Relaxed structures from a DFT study of these cases:
- solid Sn(C6H11S)4 (C6H11S has SMILES [S-]C1CCCCC1); molecular crystal, 2 formula units per primitive cell
- gaseous Sn(C6H11S)4 (C6H11S has SMILES [S-]C1CCCCC1); 2 formula units per primitive cell

They can include metastable forms, forms that only their symmetry keeps from distorting, and reference structures, such as a clean host or a free molecule. Many lattices were held, and may come from another functional.

The crystal (Sn(C6H11S)4), relaxed in rev-vdW-DF2 with the lattice free:
{"group": "P4_2/n", "origin": 2, "cell": {"a": 11.714, "c": 9.981}, "sites": [["C", "8g", 0.0081, 0.8641, 0.8023], ["C", "8g", 0.0085, 0.403, 0.854], ["C", "8g", 0.0105, 0.0249, 0.2756], ["C", "8g", 0.0187, 0.2997, 0.7612], ["C", "8g", 0.0925, 0.7196, 0.3158], ["C", "8g", 0.1127, 0.8717, 0.8944], ["H", "8g", 0.0197, 0.7921, 0.7316], ["H", "8g", 0.032, 0.9566, 0.2033], ["H", "8g", 0.034, 0.4155, 0.1566], ["H", "8g", 0.0409, 0.2233, 0.8203], ["H", "8g", 0.0572, 0.6145, 0.0686], ["H", "8g", 0.0639, 0.5962, 0.4732], ["H", "8g", 0.0829, 0.0893, 0.5914], ["H", "8g", 0.0841, 0.7921, 0.3858], ["H", "8g", 0.0893, 0.3135, 0.6893], ["H", "8g", 0.1264, 0.7892, 0.9453], ["H", "8g", 0.1605, 0.7428, 0.2438], ["S", "8g", 0.1166, 0.1692, 0.0907], ["Sn", "2a", 0.25, 0.25, 0.25]]}

A free molecule (24 C, 44 H, 4 S and 1 Sn atoms), relaxed in rev-vdW-DF2:
73
pbc="F F F"
H 1.653 4.774 -4.777
H 2.929 4.475 -3.583
H 3.97 3.068 4.813
H 2.306 2.761 5.339
H -1.804 -4.621 -4.871
H -2.065 -2.934 -5.345
H -3.819 -3.221 4.835
H -3.17 -4.302 3.59
H 2.986 2.712 -5.343
H 1.282 2.328 -5.045
H 0.8 5.044 -2.418
H -0.043 3.741 -3.271
H 2.389 4.837 3.964
H 3.155 3.952 2.634
H 3.335 0.645 4.515
H 3.728 1.411 2.967
H -3.955 -3.714 -3.922
H -2.824 -4.189 -2.643
H 0.297 -3.249 -4.613
H -0.247 -3.907 -3.061
H -1.42 -3.834 5.301
H -1.613 -2.09 5.053
H -4.432 -2.439 2.516
H -3.438 -1.245 3.365
H 3.594 1.981 -3.039
H 2.745 0.675 -3.889
H 0.571 3.008 -0.972
H 2.28 3.383 -1.275
H 0.325 3.458 3.744
H 0.718 4.22 2.19
H 1.662 0.039 2.749
H 0.891 0.933 4.075
H -3.302 -1.323 -3.663
H -3.843 -1.98 -2.105
H 0.397 -1.516 -2.804
H -0.743 -1.039 -4.079
H -0.616 -4.116 2.958
H 0.379 -2.915 3.805
H -2.63 -1.532 1.028
H -2.427 -3.277 1.279
H 0.618 1.276 -2.765
H 1.785 2.128 1.393
H -1.492 -2.338 -1.401
H -0.911 -1.066 2.773
S 2.131 0.435 -1.076
S -0.584 1.702 1.628
S -1.856 0.047 -1.562
S 0.309 -2.184 1.01
C 1.975 4.081 -3.982
C 2.966 2.792 4.451
C -1.852 -3.591 -4.481
C -3.089 -3.282 4.012
C 2.211 2.683 -4.559
C 0.937 4.041 -2.856
C 2.444 3.85 3.475
C 2.995 1.409 3.796
C -2.986 -3.462 -3.46
C -0.509 -3.191 -3.863
C -1.669 -3.071 4.545
C -3.424 -2.259 2.923
C 2.618 1.685 -3.467
C 1.344 3.047 -1.76
C 1.064 3.471 2.921
C 1.616 1.025 3.245
C -3.049 -2.048 -2.867
C -0.568 -1.776 -3.273
C -0.633 -3.108 3.413
C -2.392 -2.296 1.788
C 1.57 1.654 -2.35
C 1.11 2.087 2.267
C -1.701 -1.663 -2.251
C -0.979 -2.078 2.334
Sn 0 0 0

A free molecule (24 C, 44 H, 4 S and 1 Sn atoms), relaxed in rev-vdW-DF2:
73
pbc="F F F"
H 1.96 4.226 -5.15
H 3.11 4.125 -3.805
H 3.693 3.569 4.674
H 2.024 3.226 5.163
H -1.553 -5.107 -4.442
H -1.676 -3.476 -5.126
H -4.099 -2.689 4.918
H -3.458 -3.874 3.768
H 3.426 2.185 -5.338
H 1.717 1.749 -5.175
H 0.846 4.707 -2.938
H 0.153 3.276 -3.718
H 2.075 5.219 3.669
H 2.921 4.289 2.42
H 3.163 1.109 4.502
H 3.578 1.797 2.924
H -3.747 -4.018 -3.85
H -2.788 -4.384 -2.406
H 0.573 -3.793 -4.097
H -0.17 -4.246 -2.555
H -1.754 -3.387 5.519
H -1.849 -1.654 5.16
H -4.582 -2.023 2.533
H -3.561 -0.828 3.349
H 3.81 1.743 -2.914
H 3.11 0.309 -3.694
H 0.545 2.834 -1.3
H 2.26 3.259 -1.467
H 0.074 3.746 3.465
H 0.492 4.431 1.882
H 1.575 0.332 2.726
H 0.724 1.272 3.968
H -3.008 -1.638 -3.783
H -3.748 -2.091 -2.235
H 0.561 -1.867 -2.494
H -0.41 -1.498 -3.934
H -0.876 -3.851 3.233
H 0.146 -2.649 4.047
H -2.681 -1.299 1.068
H -2.575 -3.033 1.433
H 0.851 0.922 -2.87
H 1.668 2.338 1.249
H -1.507 -2.454 -1.232
H -1.011 -0.807 2.852
S 2.205 0.343 -0.953
S -0.69 1.836 1.428
S -1.738 -0.092 -1.691
S 0.223 -2.088 1.216
C 2.221 3.641 -4.252
C 2.713 3.232 4.297
C -1.592 -4.037 -4.176
C -3.342 -2.836 4.131
C 2.573 2.202 -4.64
C 1.07 3.671 -3.242
C 2.185 4.208 3.242
C 2.818 1.814 3.728
C -2.823 -3.75 -3.311
C -0.307 -3.619 -3.456
C -1.935 -2.661 4.709
C -3.582 -1.867 2.97
C 2.898 1.351 -3.404
C 1.396 2.825 -2.004
C 0.841 3.741 2.667
C 1.474 1.343 3.157
C -2.88 -2.276 -2.888
C -0.36 -2.144 -3.036
C -0.859 -2.817 3.626
C -2.51 -2.024 1.883
C 1.738 1.39 -2.405
C 0.963 2.323 2.1
C -1.59 -1.873 -2.168
C -1.111 -1.84 2.473
Sn 0 0 0
